Relaxed structures: amorphous Ta69Nb16Zr15 oxide

A learned potential made each cell by melting and quenching, and DFT then relaxed it at 0 K.

A cell of the glass, with its volume free (Nb5O73Ta21Zr4), relaxed in r2SCAN+rVV10:
103
Lattice="11.1028 0 0 0 11.1028 0 0 0 11.1028" pbc="T T T"
O 0.609 5.075 0.016
O 3.177 10.75 0.13
Nb 10.517 3.668 0.315
O 9.004 7.424 0.303
Ta 7.331 4.208 0.51
Zr 7.743 0.951 0.625
Ta 5.015 6.771 0.641
O 2.99 6.385 0.663
O 8.451 10.124 0.817
O 8.818 2.8 0.855
O 5.338 4.849 0.925
O 6.646 7.532 1.118
O 0.963 7.748 1.07
Ta 1.658 0.032 1.344
O 6.462 2.639 1.288
O 2.383 1.768 1.579
Ta 8.211 8.564 1.693
Zr 4.439 2.84 1.766
O 4.259 8.039 1.877
O 0.066 3.506 2.121
O 7.732 5.027 2.318
Ta 2.38 7.816 2.302
O 2.294 9.741 2.427
O 0.266 0.827 2.474
O 7.522 0.634 2.636
O 2.835 3.629 2.876
O 9.722 8.362 2.885
Ta 1.169 2.367 3.2
O 7.064 8.992 3.169
O 4.859 1.477 3.305
O 2.787 6.211 3.327
O 5.079 4.516 3.557
O 2.36 1.033 4.006
Nb 6.956 4.822 3.985
O 1.277 8.116 4.044
Ta 6.716 1.071 4.181
O 7.102 2.936 4.24
Ta 3.314 4.805 4.365
O 6.501 6.643 4.491
O 4.224 8.133 4.557
Ta 10.384 8.518 4.629
Ta 6.029 8.504 4.686
O 5.551 10.536 4.653
O 1.66 3.753 4.836
O 10.757 10.377 4.874
Ta 3.823 0.546 5.013
O 0 2.024 5.02
O 10.366 6.584 5.134
O 8.271 0.482 5.187
O 8.631 8.717 5.41
O 8.241 4.923 5.465
Zr 2.503 8.241 5.731
O 3.09 10.15 5.85
O 5.287 1.62 5.861
O 2.647 6.043 5.914
Ta 9.96 0.673 5.996
O 4.385 4.302 6.056
O 2.915 1.751 6.372
Ta 1.076 3.032 6.538
Ta 9.557 5.661 6.523
O 0.599 8.341 6.587
O 6.195 8.672 6.623
O 10.902 4.369 6.936
O 8.874 1.909 7.19
Ta 4.406 2.686 7.277
O 6.57 3.267 7.343
O 9.871 10.349 7.27
Zr 8.171 9.209 7.406
O 0.289 1.543 7.481
O 9.387 7.37 7.473
O 3.603 7.717 7.495
O 2.464 3.815 7.553
Ta 3.574 5.639 7.608
O 5.506 6.206 7.755
O 7.192 10.93 7.807
O 8.348 5.327 8.179
Ta 7.468 1.576 8.37
Ta 5.248 8.33 8.41
Nb 0.02 8.672 8.4
O 5.286 1.511 8.537
O 0.946 10.337 8.459
Ta 6.539 4.726 8.579
O 4.583 4.158 8.666
O 7.167 8.03 8.918
O 4.685 9.995 8.9
O 2.687 1.315 9.1
O 2.499 5.886 9.106
Ta 0.928 0.903 9.281
O 9.432 8.925 9.277
O 10.737 6.726 9.39
O 1.486 8.28 9.564
Nb 8.824 6.898 9.66
O 8.528 1.116 9.824
O 7.008 3.261 9.843
O 4.732 7.48 10.042
Ta 4.407 0.543 10.136
O 0.075 2.52 10.123
O 6.89 5.752 10.281
Nb 1.475 6.656 10.571
O 9.109 4.909 10.821
O 0.516 11.097 10.94
O 6.06 0.226 10.953
O 4.253 2.205 11.026

A cell of the glass, with its volume free (Nb4O70Ta20Zr5), relaxed in r2SCAN+rVV10:
99
Lattice="11.2048 0 0 0 11.2048 0 0 0 11.2048" pbc="T T T"
O 3.065 3.131 0.138
O 6.305 10.618 0.208
Ta 2.64 5.096 0.544
O 8.981 5.488 0.598
O 6.537 7.239 0.593
O 1.317 10.115 0.565
O 0.767 5.252 0.683
O 2.78 7.077 0.773
Nb 9.354 1.939 0.905
O 4.587 5.386 0.893
O 8.956 8.913 0.909
Ta 10.583 9.974 0.862
O 10.537 3.318 1.213
O 0.211 7.964 1.224
O 4.471 8.849 1.324
O 4.119 0.7 1.423
O 10.625 0.578 1.708
Ta 4.879 7.009 1.746
Ta 10.41 5.181 1.847
Ta 7.847 7.698 1.829
Ta 5.327 10.508 1.845
Ta 3.249 2.327 1.974
O 1.638 1.706 2.36
O 2.752 4.287 2.372
O 8.532 2.095 2.491
O 6.98 9.163 2.573
O 9.422 6.845 2.663
O 10.842 9.763 2.868
O 6.294 0.248 3.145
O 6.347 6.668 3.056
O 0.68 5.836 3.237
O 9.522 4.408 3.365
O 3.842 6.772 3.436
Zr 11.151 7.82 3.401
Zr 0.588 0.293 3.478
O 4.204 2.349 3.655
O 4.725 9.605 3.761
O 1.826 8.265 4.017
O 2.462 10.966 4.048
O 10.737 1.766 4.23
Ta 2.424 5.403 4.215
Ta 9.292 2.842 4.388
Nb 6.666 10.076 4.541
O 8.531 10.469 4.632
Ta 3.089 9.369 4.757
O 2.084 3.672 4.918
O 4.291 4.852 4.855
Zr 5.475 6.758 5.048
O 7.793 2.027 5.088
O 10.107 8.162 5.085
O 6.814 8.299 5.166
Ta 3.855 2.965 5.409
O 0.146 10.672 5.402
O 1.991 6.173 5.831
Ta 9.819 9.837 5.866
O 4.297 8.247 5.992
O 6.08 11.006 6.03
O 9.914 3.505 6.112
O 3.138 1.408 6.233
O 5.522 2.714 6.404
O 6.105 5.622 6.589
O 2.453 9.782 6.59
Zr 7.173 1.35 6.864
O 0.71 1.705 6.943
O 8.952 0.058 7.182
O 3.696 4.158 7.445
O 11.068 6.537 7.509
Ta 2.129 0.414 7.554
Ta 10.809 2.997 7.7
O 10.007 9.083 7.685
O 7.508 3.15 7.787
Ta 5.923 4.171 7.814
Zr 1.769 5.902 7.877
Ta 3.824 8.92 7.96
O 3.278 7.12 8.087
O 1.2 3.941 8.227
O 0.583 10.821 8.42
O 3.737 10.836 8.362
O 5.612 8.877 8.591
O 6.546 0.622 8.733
O 10.071 1.635 8.832
Ta 10.395 7.6 8.875
Ta 9.961 10.912 8.928
O 2.368 1.65 9.048
O 9.833 4.257 8.964
Nb 3.19 3.294 9.171
O 5.005 3.072 9.264
O 6.737 5.099 9.331
O 8.264 9.784 9.362
O 8.957 6.696 9.528
Nb 6.539 10.241 9.565
O 0.906 7.09 9.7
O 2.896 8.913 9.744
O 2.757 5.115 9.822
Ta 8.447 4.766 10.049
O 10.799 9.194 10.133
O 9.64 0.166 10.843
O 8.288 3.016 10.907
Ta 1.661 8.365 11.028

A cell of the glass, with its volume free (Nb5O68Ta19Zr4), relaxed in r2SCAN+rVV10:
96
Lattice="10.6624 0 0 0 10.6624 0 0 0 10.6624" pbc="T T T"
O 4.725 0.862 0.032
O 5.718 3.006 0.034
O 7.364 0.53 0.281
O 0.937 5.186 0.296
O 5.221 8.886 0.478
Ta 6.865 4.576 0.614
O 5.671 6.074 0.559
Ta 10.055 4.324 0.801
O 8.55 5.508 0.782
O 2.445 0.996 0.852
O 0.266 2.481 0.865
O 3.573 4.472 0.874
O 9.045 8.905 0.912
Ta 7.202 9.237 0.897
Ta 3.844 2.59 0.952
Nb 4.299 7.242 0.979
O 2.755 8.977 1.07
O 8.182 2.992 1.174
O 9.618 0.563 2.096
O 6.948 7.679 2.094
Ta 8.038 1.423 2.26
O 4.82 2.603 2.435
O 6.446 4.478 2.503
O 7.032 10.356 2.556
O 2.21 3.101 2.693
O 10.254 4.308 2.788
O 3.868 7.361 2.788
Zr 0.452 1.851 2.863
Zr 2.469 9.354 3.142
O 4.276 10.406 3.225
O 0.841 7.971 3.28
O 1.416 0.288 3.529
O 9.162 2.3 3.71
O 6.603 1.769 3.775
O 4.257 4.822 3.933
Ta 7.275 7.405 3.894
Ta 5.76 3.599 4.043
O 8.878 6.131 3.967
Ta 5.784 0.011 4.27
Nb 2.574 3.912 4.374
O 8.848 8.602 4.389
O 6.091 8.801 4.402
Ta 10.368 7.31 4.541
O 4.017 2.488 4.61
Ta 9.4 4.093 4.584
O 2.195 5.73 4.6
O 0.655 2.979 4.718
O 7.587 3.975 4.708
O 6.086 6.254 4.659
Zr 4.032 6.845 4.894
O 2.898 8.659 5.009
O 7.553 0.073 5.459
O 10.634 5.773 5.739
O 10.341 0.51 5.849
O 4.844 0.415 5.932
O 10.439 8.265 6.215
Ta 8.937 9.795 6.158
O 5.39 3.526 6.275
O 2.414 3.238 6.389
Ta 0.736 1.936 6.457
O 9.655 3.364 6.506
O 2.334 0.768 6.582
Ta 4.06 2.088 6.561
O 4.231 5.865 6.59
O 4.832 8.402 6.555
O 7.608 8.394 6.806
O 7.363 5.07 6.944
Zr 3.053 9.401 7.012
O 1.974 7.888 7.462
Ta 0.426 6.665 7.561
Ta 5.58 5.181 7.68
Nb 6.13 8.633 7.919
O 9.151 10.104 8.027
Ta 8.581 4.126 8.105
O 9.508 5.836 8.142
O 4.758 1.911 8.29
O 0.457 1.981 8.296
O 1.553 5.346 8.26
O 7.638 2.346 8.413
O 6.377 10.516 8.441
O 5.817 6.897 8.53
O 4.174 9.285 8.798
O 4.245 4.568 8.89
O 10.631 7.891 9.112
O 2.17 0.023 9.167
O 7.049 4.677 9.316
Ta 6.348 1.456 9.396
O 9.623 3.748 9.665
O 7.53 8.681 9.678
Nb 9.505 9.198 9.67
Ta 2.612 4.909 9.839
O 2.405 2.947 9.884
Nb 1.061 1.443 10.035
O 10.451 0.072 10.27
O 3.096 6.761 10.326
Ta 3.51 10.114 10.415

A cell of the glass, with its volume free (Nb5O73Ta21Zr4), relaxed in r2SCAN+rVV10:
103
Lattice="11.32 0 0 0 11.32 0 0 0 11.32" pbc="T T T"
O 5.508 1.05 0.014
O 9.395 1.473 0.052
Ta 3.86 5.317 0.082
O 6.818 5.837 0.102
O 10.611 8.683 0.324
O 2.276 4.67 0.846
Nb 4.248 2.115 0.874
O 2.846 9.53 0.882
O 0.653 10.851 0.982
O 4.799 3.844 1.07
O 10.403 4.11 1.131
O 7.66 2.722 1.183
Ta 0.924 8.873 1.3
O 2.011 7.266 1.414
O 7.519 11.118 1.417
O 2.523 1.419 1.475
Zr 0.639 5.597 1.609
Nb 3.981 8.223 1.59
O 5.868 8.453 1.623
O 4.556 6.28 1.67
Ta 6.692 6.667 1.742
O 11.165 1.601 1.772
Ta 9.389 2.685 1.945
O 8.426 7.326 2.033
O 4.912 1.379 2.507
O 11.133 7.455 2.524
Ta 1.471 0.524 2.682
O 9.698 9.8 2.757
O 1.178 9.797 3.018
O 6.762 5.44 3.102
O 8.991 1.17 3.212
Nb 8.2 10.839 3.17
O 8.924 3.763 3.417
O 0.735 4.649 3.45
O 3.622 8.54 3.352
Ta 9.531 7.972 3.516
O 3.084 11.299 3.759
O 1.154 1.85 3.979
O 7.77 8.932 4.135
Ta 4.903 0.888 4.332
O 6.417 11.031 4.396
O 9 6.337 4.487
Nb 7.934 4.833 4.643
Ta 2.347 9.343 4.66
O 5.571 2.568 4.779
Ta 1.228 3.576 4.861
O 1.612 7.701 5.068
O 3.093 3.528 5.169
O 10.42 8.407 5.214
O 8.886 10.829 5.276
O 1.01 10.397 5.514
O 6.211 5.08 5.598
O 11.101 3.016 5.92
O 3.761 9.395 5.927
Ta 7.37 9.745 5.951
O 4.214 0.715 6.091
Nb 4.86 3.926 6.109
O 8.626 3.929 6.104
O 1.142 5.224 6.226
Zr 10.55 10.328 6.433
Zr 0.284 7.162 6.484
O 6.949 7.936 6.491
O 7.942 1.536 6.988
Ta 9.637 2.453 7.052
O 9.673 6.577 7.11
O 3.798 5.136 7.155
O 6.12 10.625 7.179
O 10.541 0.768 7.258
O 8.705 9.406 7.314
Ta 4.033 10.574 7.392
O 5.488 2.987 7.549
O 1.895 7.081 7.846
Ta 8.241 7.405 7.835
O 2.347 11.288 7.758
O 11.232 8.846 7.867
O 2.175 3.012 8.022
Ta 2.057 4.936 7.96
Zr 6.506 1.297 8.261
O 7.193 5.911 8.464
O 9.82 3.118 8.714
O 0.273 4.986 8.709
O 3.847 9.031 8.652
O 4.505 0.667 8.81
Ta 2.714 1.477 9.02
Ta 2.745 7.762 9.443
O 8.992 8.058 9.491
O 7.503 0.197 9.677
O 2.698 5.702 9.691
O 7.034 2.724 9.802
Ta 10.616 9.02 9.777
Ta 6.949 4.668 9.879
O 5.048 4.72 9.987
O 10.439 10.831 9.976
O 1.539 0.565 10.112
Ta 10.636 4.355 10.249
O 1.271 8.611 10.235
O 8.815 4.782 10.346
O 3.402 2.49 10.467
O 0.336 2.755 10.595
O 3.979 7.336 10.877
O 0.017 5.948 11.054
Ta 11.261 0.96 11.162
Ta 7.421 1.109 11.294

A cell of the glass, with its volume free (Nb4O70Ta20Zr5), relaxed in r2SCAN+rVV10:
99
Lattice="11.3001 0 0 0 11.3001 0 0 0 11.3001" pbc="T T T"
Ta 9.58 6.595 0.048
O 5.698 3.642 0.333
O 7.905 5.805 0.319
O 7.228 9.912 0.264
O 9.616 8.484 0.624
O 3.036 8.995 0.683
O 3.883 1.844 0.886
Ta 8.898 10.456 0.899
Zr 5.773 1.383 1.095
O 8.047 0.978 1.193
O 2.566 4.391 1.332
Nb 6.805 4.601 1.446
O 10.67 0.541 1.57
Ta 9.581 2.188 1.556
O 1.759 6.852 1.588
Ta 0.868 5.132 1.662
O 11.105 3.452 1.847
O 10.479 6.417 1.845
O 8.335 3.712 1.922
O 5.313 10.976 2.012
Nb 2.362 8.447 2.321
O 5.936 5.862 2.52
O 0.554 9.194 2.45
O 7.988 7.606 2.625
O 6.112 2.717 2.724
O 9.137 10.026 2.699
Zr 9.939 8.185 2.802
O 2.75 10.404 3.087
Zr 0.806 11.261 3.104
O 1.233 1.866 3.256
O 4.122 8.233 3.261
O 9.762 2.17 3.505
O 0.781 4.88 3.544
Ta 6.499 7.379 3.683
Ta 4.725 10.401 3.675
Ta 0.025 3.131 3.961
O 6.214 9.262 4.088
O 1.92 7.536 4.265
O 3.835 2.954 4.509
O 5.174 0.643 4.567
Ta 5.851 2.63 4.625
O 10.539 7.567 4.599
O 10.976 10.998 4.692
O 7.532 6.634 5.007
O 6.082 4.417 5.082
O 5.103 6.823 5.227
O 2.383 0.545 5.298
Ta 3.499 7.748 5.286
O 7.515 2.141 5.359
O 1.143 2.69 5.623
O 3.755 9.6 5.614
O 10.249 3.598 5.673
Nb 0.45 7.409 5.946
Ta 3.095 2.243 6.027
O 0.808 5.509 6.031
O 0.983 9.255 6.244
O 9.035 9.304 6.314
Ta 10.402 10.605 6.447
Ta 6.516 5.706 6.51
O 5.051 2.397 6.645
O 2.621 7.078 6.797
Ta 2.44 10.65 6.808
Zr 8.579 2.679 6.946
Nb 0.472 3.994 6.949
O 9.54 0.816 6.999
O 2.579 3.743 7.209
O 7.757 4.522 7.172
O 10.504 7.235 7.277
O 0.76 0.035 7.536
O 3.389 0.885 7.546
O 7.4 7.198 7.502
O 4.946 5.571 7.587
Ta 8.882 8.2 7.967
O 10.275 3.433 8.212
O 5.664 10.935 8.189
O 7.137 2.099 8.301
O 3.083 9.664 8.3
O 10.434 9.679 8.322
Ta 5.368 1.525 8.389
Zr 3.089 5.514 8.389
O 0.976 4.743 8.721
O 7.825 9.446 8.979
O 0.195 1.539 9.516
O 4.251 2.499 9.545
O 2.46 7.226 9.54
Ta 0.001 10.985 9.453
O 9.417 7.168 9.589
Ta 6.308 10.143 9.826
Ta 11.219 3.42 9.939
Ta 2.963 8.88 10.031
O 3.741 5.009 10.146
O 4.909 8.931 10.089
O 1.381 10.076 10.287
O 5.965 0.673 10.433
O 9.81 10.921 10.576
O 1.655 3.1 10.662
O 9.767 2.837 11.028
Ta 3.451 3.399 11.143
O 11.042 5.207 11.094

A cell of the glass, with its volume free (Nb5O68Ta19Zr4), relaxed in r2SCAN+rVV10:
96
Lattice="11.0801 0 0 0 11.0801 0 0 0 11.0801" pbc="T T T"
Ta 4.186 1.713 0.019
Nb 5.32 9.367 0.071
O 4.157 10.807 0.082
O 2.095 1.545 0.35
O 0.156 3.457 0.506
Ta 4.027 5.67 0.5
O 4.202 7.701 0.646
O 1.551 8.516 0.731
O 8.388 1.72 0.85
O 9.079 5.753 1.019
O 2.322 5.897 1.306
Nb 1.114 2.234 1.731
O 5.322 5.1 1.658
O 6.231 9.144 1.709
O 4.339 1.961 1.945
Ta 2.756 8.044 2.072
O 10.576 1.527 2.396
O 7.09 6.6 2.381
Ta 8.716 1.161 2.576
O 1.935 3.674 2.598
O 8.636 10.4 2.565
O 3.268 9.602 2.9
O 6.864 1.629 3.043
Ta 8.761 5.716 2.974
O 1.879 0.943 3.051
O 10.68 5.285 3.073
Nb 1.371 5.469 3.101
O 4.024 6.779 3.127
O 8.7 3.641 3.208
O 1.423 7.362 3.231
Zr 7.507 8.763 3.247
Ta 5.633 5.88 3.5
O 9.096 7.476 3.563
Ta 5.04 2.025 3.692
O 5.931 3.83 3.718
Ta 2.469 10.832 4.259
O 4.457 0.231 4.473
O 7.596 5.366 4.648
O 6.317 7.552 4.552
O 8.84 1.412 4.682
O 3.702 3.013 4.651
Ta 7.566 3.154 4.709
O 1.186 9.607 4.716
O 7.105 10.176 4.821
O 1.865 5.178 4.903
O 4.883 5.422 5.296
O 6.189 1.825 5.404
O 9.857 9.616 5.484
Ta 3.341 4.517 5.8
O 2.202 0.819 5.851
Ta 8.738 10.97 5.889
O 10.891 6.978 5.961
Ta 5.604 10.84 6.111
Nb 7.149 6.858 6.302
Ta 0.47 8.555 6.268
O 8.02 3.432 6.455
O 4.866 9.255 6.629
O 2.317 8.137 6.671
O 7.967 8.373 6.962
O 9.971 0.532 7.168
O 2.907 3.22 7.183
O 4.473 0.7 7.318
O 5.7 6.832 7.35
O 7.226 10.895 7.256
O 8.086 5.673 7.406
O 3.275 5.617 7.454
Ta 2.665 1.232 7.638
Zr 3.841 7.684 7.866
O 5.417 3.92 8.11
O 0.01 9.085 8.136
Ta 7.271 4.059 8.213
O 0.845 1.967 8.391
O 1.805 10.837 8.4
Ta 10.924 0.156 8.818
O 7.836 2.399 8.774
Zr 7.486 9.173 8.799
Ta 3.57 4.181 8.906
O 9.921 4.524 9.245
O 8.971 10.49 9.241
O 3.524 2.125 9.266
O 2.51 8.115 9.334
O 1.718 4.285 9.397
O 5.434 8.622 9.362
Ta 0.116 3.282 9.731
O 4.203 5.923 9.688
O 10.118 1.582 9.925
O 7.465 4.984 9.888
O 8.178 7.647 9.893
Ta 0.82 8.486 9.993
O 10.795 6.975 10.137
Zr 7.949 1.038 10.17
Nb 9.034 6.039 10.288
O 0.197 10.226 10.433
O 6.822 10.353 10.47
O 5.937 1.715 10.632
O 3.904 3.811 10.929
